Relaxed surfaces of Tb2CrSbO7 (Imma)

Miller indices refer to the conventional cell with roughly a = 7.3 Å, b = 7.4 Å, c = 10.3 Å. A slab's termination, or an adsorbate's site, needn't be the most stable one. Unless it was free, the lattice is the bulk crystal's, which may come from another functional.

A (010) slab (4 Cr, 28 O, 4 Sb and 8 Tb atoms, net moment 12 μB), relaxed in r2SCAN+U with the first 12 atoms held:
44
Lattice="7.2039 0 0 0 10.1787 0 0 0 23.2158" pbc="T T F"
O 2.136 1.282 10.076
O 5.068 1.282 10.076
O 1.466 3.808 10.076
O 5.738 3.808 10.076
Tb 0 0 10.36
Sb 3.602 0 10.36
Sb 0 5.089 10.36
Tb 3.602 5.089 10.36
O 1.466 6.371 10.643
O 5.738 6.371 10.643
O 2.136 8.897 10.643
O 5.068 8.897 10.643
O 1.553 6.304 6.461
O 5.649 6.302 6.459
Sb 0 5.147 6.802
Tb 3.603 4.864 6.879
O 1.427 3.775 7.03
O 5.777 3.775 7.03
O 3.602 3.335 8.459
O 3.602 6.263 8.478
Cr 1.707 2.598 8.624
Cr 5.499 2.598 8.623
O 7.202 5.902 8.584
Tb 1.823 7.683 8.562
Tb 5.382 7.683 8.561
O 0 8.804 8.633
O 3.602 9.23 8.552
O 0 1.766 8.712
O 3.602 6.856 12.007
O 3.601 0.814 12.135
O 3.602 3.716 12.088
Cr 1.895 7.689 12.097
Cr 5.307 7.687 12.096
O 0 1.174 12.241
Tb 1.78 2.593 12.16
Tb 5.425 2.594 12.157
O 0.001 4.141 12.168
O 0 8.424 12.262
O 2.175 8.867 13.689
O 5.028 8.865 13.689
Tb 7.202 9.954 13.841
Sb 3.602 0.059 13.917
O 2.05 1.217 14.26
O 5.158 1.213 14.258

A (010) slab with O added as an adsorbate (4 Cr, 29 O, 4 Sb and 8 Tb atoms, net moment 12 μB), relaxed in r2SCAN+U with the first 16 atoms held:
45
Lattice="7.2039 0 0 0 10.1787 0 0 0 23.2158" pbc="T T F"
O 1.553 6.304 6.459
O 5.649 6.302 6.457
Sb 0 5.147 6.801
Tb 3.603 4.864 6.877
O 1.427 3.775 7.028
O 5.777 3.775 7.028
O 3.602 3.335 8.458
O 3.602 6.263 8.477
Cr 1.707 2.598 8.622
Cr 5.499 2.598 8.621
O 7.202 5.902 8.582
Tb 1.823 7.683 8.561
Tb 5.382 7.683 8.559
O 0 8.804 8.631
O 3.602 9.23 8.551
O 0 1.766 8.711
O 5.062 1.296 10.023
O 1.509 3.865 10.048
O 5.69 3.871 10.047
O 2.15 1.301 10.052
Tb 0 0.105 10.166
Sb 3.608 10.176 10.262
Sb 0 5.093 10.468
Tb 3.596 5.186 10.539
O 5.136 8.969 10.648
O 1.475 6.405 10.657
O 5.727 6.399 10.687
O 2.075 8.985 10.702
O 3.591 6.933 12.036
O 3.665 0.817 12.136
O 7.191 1.148 12.101
Tb 5.431 2.585 12.092
O 3.594 3.717 12.142
Cr 1.846 7.702 12.108
Cr 5.317 7.754 12.105
Tb 1.779 2.544 12.154
O 0.014 4.129 12.196
O 7.184 8.292 12.361
O 4.998 9.018 13.653
O 2.108 8.759 13.783
Tb 7.195 9.97 13.782
Sb 3.426 10.17 13.889
O 1.87 1.171 14.093
O 5.683 1.519 14.178
O 4.505 1.261 14.994

A (010) slab with O2H added as an adsorbate (4 Cr, 1 H, 30 O, 4 Sb and 8 Tb atoms, net moment 11 μB), relaxed in r2SCAN+U with the first 16 atoms held:
47
Lattice="7.2039 0 0 0 10.1787 0 0 0 23.2158" pbc="T T F"
O 1.553 6.304 6.459
O 5.649 6.302 6.457
Sb 0 5.147 6.801
Tb 3.603 4.864 6.877
O 1.427 3.775 7.028
O 5.777 3.775 7.028
O 3.602 3.335 8.458
O 3.602 6.263 8.477
Cr 1.707 2.598 8.622
Cr 5.499 2.598 8.621
O 7.202 5.902 8.582
Tb 1.823 7.683 8.561
Tb 5.382 7.683 8.559
O 0 8.804 8.631
O 3.602 9.23 8.551
O 0 1.766 8.711
O 2.128 1.295 10.019
O 5.078 1.273 10.024
O 1.52 3.869 10.05
O 5.682 3.879 10.028
Tb 0.039 0.08 10.212
Sb 3.582 10.169 10.246
Tb 3.596 5.063 10.418
Sb 0.003 5.092 10.483
O 1.482 6.397 10.679
O 5.729 6.396 10.719
O 2.102 8.942 10.67
O 5.08 8.92 10.67
O 3.6 0.834 12.053
Tb 5.41 2.535 12.113
O 3.625 3.735 12.11
Cr 5.394 7.766 12.143
O 0.027 1.187 12.18
Tb 1.786 2.621 12.246
O 7.172 4.075 12.178
O 3.61 6.819 12.212
Cr 1.77 7.689 12.201
O 7.177 8.488 12.266
H 3.406 6.255 13.016
O 1.238 6.38 13.548
O 5.036 8.925 13.703
O 2.156 8.983 13.707
Tb -0.001 10.035 13.826
Sb 3.599 0.127 13.853
O 2.188 5.582 13.97
O 2.079 1.331 14.209
O 5.161 1.281 14.175

A (010) slab with O2H added as an adsorbate (4 Cr, 1 H, 30 O, 4 Sb and 8 Tb atoms, net moment 13 μB), relaxed in r2SCAN+U with the first 16 atoms held:
47
Lattice="7.2039 0 0 0 10.1787 0 0 0 23.2158" pbc="T T F"
O 1.553 6.304 6.459
O 5.649 6.302 6.457
Sb 0 5.147 6.801
Tb 3.603 4.864 6.877
O 1.427 3.775 7.028
O 5.777 3.775 7.028
O 3.602 3.335 8.458
O 3.602 6.263 8.477
Cr 1.707 2.598 8.622
Cr 5.499 2.598 8.621
O 7.202 5.902 8.582
Tb 1.823 7.683 8.561
Tb 5.382 7.683 8.559
O 0 8.804 8.631
O 3.602 9.23 8.551
O 0 1.766 8.711
O 2.136 1.303 10.032
O 5.063 1.297 10.028
O 5.68 3.877 10.045
O 1.516 3.869 10.054
Tb 0.012 0.091 10.188
Sb 3.593 10.168 10.243
Sb 7.202 5.089 10.472
Tb 3.604 5.209 10.543
O 1.465 6.403 10.686
O 5.746 6.414 10.693
O 2.071 8.975 10.68
O 5.146 8.985 10.658
O 3.621 6.961 12.002
O 3.598 0.808 12.063
Tb 1.79 2.581 12.127
Tb 5.408 2.569 12.095
O 3.603 3.731 12.139
Cr 5.336 7.766 12.111
O 0.001 1.173 12.167
O 7.186 4.092 12.185
Cr 1.844 7.687 12.151
O 7.201 8.4 12.384
O 1.599 6.246 13.678
O 5.016 8.935 13.722
O 2.212 8.891 13.818
Tb 7.173 10.029 13.813
Sb 3.626 0.147 13.873
O 2.057 1.272 14.185
O 5.174 1.302 14.194
H 2.291 7.727 14.561
O 2.076 6.695 14.824

A (010) slab with O2H added as an adsorbate (4 Cr, 1 H, 30 O, 4 Sb and 8 Tb atoms, net moment 11 μB), relaxed in r2SCAN+U with the first 16 atoms held:
47
Lattice="7.2039 0 0 0 10.1787 0 0 0 23.2158" pbc="T T F"
O 1.553 6.304 6.459
O 5.649 6.302 6.457
Sb 0 5.147 6.801
Tb 3.603 4.864 6.877
O 1.427 3.775 7.028
O 5.777 3.775 7.028
O 3.602 3.335 8.458
O 3.602 6.263 8.477
Cr 1.707 2.598 8.622
Cr 5.499 2.598 8.621
O 7.202 5.902 8.582
Tb 1.823 7.683 8.561
Tb 5.382 7.683 8.559
O 0 8.804 8.631
O 3.602 9.23 8.551
O 0 1.766 8.711
O 2.135 1.303 10.034
O 5.06 1.3 10.029
O 5.677 3.879 10.045
O 1.516 3.871 10.054
Tb 0.011 0.084 10.196
Sb 3.592 10.168 10.242
Sb 7.2 5.089 10.471
Tb 3.605 5.217 10.546
O 5.148 8.991 10.65
O 1.462 6.403 10.691
O 5.748 6.417 10.692
O 2.079 8.969 10.685
O 3.626 6.976 11.992
O 3.599 0.81 12.063
Tb 1.79 2.585 12.119
Tb 5.405 2.574 12.09
O 3.6 3.74 12.144
Cr 5.336 7.778 12.103
O 7.201 1.186 12.167
O 7.184 4.093 12.184
Cr 1.834 7.678 12.162
O 7.203 8.438 12.35
O 1.562 6.29 13.614
O 5.019 8.937 13.718
O 2.216 8.884 13.827
Tb 7.173 10.039 13.81
Sb 3.626 0.147 13.871
O 2.054 1.267 14.18
O 5.172 1.302 14.199
H 2.338 7.713 14.526
O 2.108 6.666 14.759

A (010) slab with O2H added as an adsorbate (4 Cr, 1 H, 30 O, 4 Sb and 8 Tb atoms, net moment 11 μB), relaxed in r2SCAN+U with the first 16 atoms held:
47
Lattice="7.2039 0 0 0 10.1787 0 0 0 23.2158" pbc="T T F"
O 1.553 6.304 6.459
O 5.649 6.302 6.457
Sb 0 5.147 6.801
Tb 3.603 4.864 6.877
O 1.427 3.775 7.028
O 5.777 3.775 7.028
O 3.602 3.335 8.458
O 3.602 6.263 8.477
Cr 1.707 2.598 8.622
Cr 5.499 2.598 8.621
O 7.202 5.902 8.582
Tb 1.823 7.683 8.561
Tb 5.382 7.683 8.559
O 0 8.804 8.631
O 3.602 9.23 8.551
O 0 1.766 8.711
O 2.127 1.281 10.02
O 5.072 1.282 10.03
O 1.506 3.859 10.064
O 5.697 3.859 10.074
Tb 7.199 0.055 10.233
Sb 3.603 10.16 10.245
Sb 0.003 5.093 10.447
Tb 3.609 5.194 10.528
O 1.484 6.398 10.676
O 5.74 6.394 10.713
O 2.12 8.935 10.666
O 5.084 8.925 10.694
O 3.576 0.863 12.042
Tb 1.804 2.543 12.118
Tb 5.367 2.554 12.147
O 3.584 3.77 12.147
O 3.639 7.001 12.073
O 7.185 8.623 12.056
O 7.178 1.239 12.175
O 0.017 4.195 12.24
Cr 1.757 7.737 12.15
Cr 5.357 7.688 12.206
H 0.289 5.446 13.026
O 0.489 6.396 13.387
O 4.973 8.986 13.648
O 6.403 6.923 13.674
O 2.091 8.972 13.678
Sb 3.543 0.14 13.841
Tb 7.138 9.992 13.774
O 2.023 1.328 14.172
O 5.097 1.31 14.177

A (010) slab (4 Cr, 28 O, 4 Sb and 8 Tb atoms, net moment 12 μB), relaxed in r2SCAN+U with the first 16 atoms held:
44
Lattice="7.2039 0 0 0 10.1787 0 0 0 23.2158" pbc="T T F"
O 1.553 6.304 6.459
O 5.649 6.302 6.457
Sb 0 5.147 6.801
Tb 3.603 4.864 6.877
O 1.427 3.775 7.028
O 5.777 3.775 7.028
O 3.602 3.335 8.458
O 3.602 6.263 8.477
Cr 1.707 2.598 8.622
Cr 5.499 2.598 8.621
O 7.202 5.902 8.582
Tb 1.823 7.683 8.561
Tb 5.382 7.683 8.559
O 0 8.804 8.631
O 3.602 9.23 8.551
O 0 1.766 8.711
O 2.135 1.293 10.02
O 5.07 1.292 10.021
O 1.515 3.864 10.058
O 5.689 3.864 10.058
Tb 0 0.103 10.173
Sb 3.602 10.174 10.238
Sb 0 5.086 10.481
Tb 3.601 5.197 10.545
O 1.469 6.4 10.694
O 5.735 6.4 10.694
O 2.065 8.974 10.66
O 5.138 8.973 10.661
O 3.602 0.815 12.048
O 3.602 6.946 12.034
Tb 1.797 2.554 12.134
Tb 5.406 2.554 12.132
O 3.602 3.728 12.146
Cr 1.875 7.752 12.119
Cr 5.33 7.751 12.12
O 0 1.153 12.161
O 0.001 4.106 12.209
O 0 8.33 12.402
O 2.176 8.929 13.704
O 5.028 8.928 13.704
Tb 0 9.99 13.807
Sb 3.602 0.115 13.856
O 2.058 1.291 14.181
O 5.146 1.29 14.18
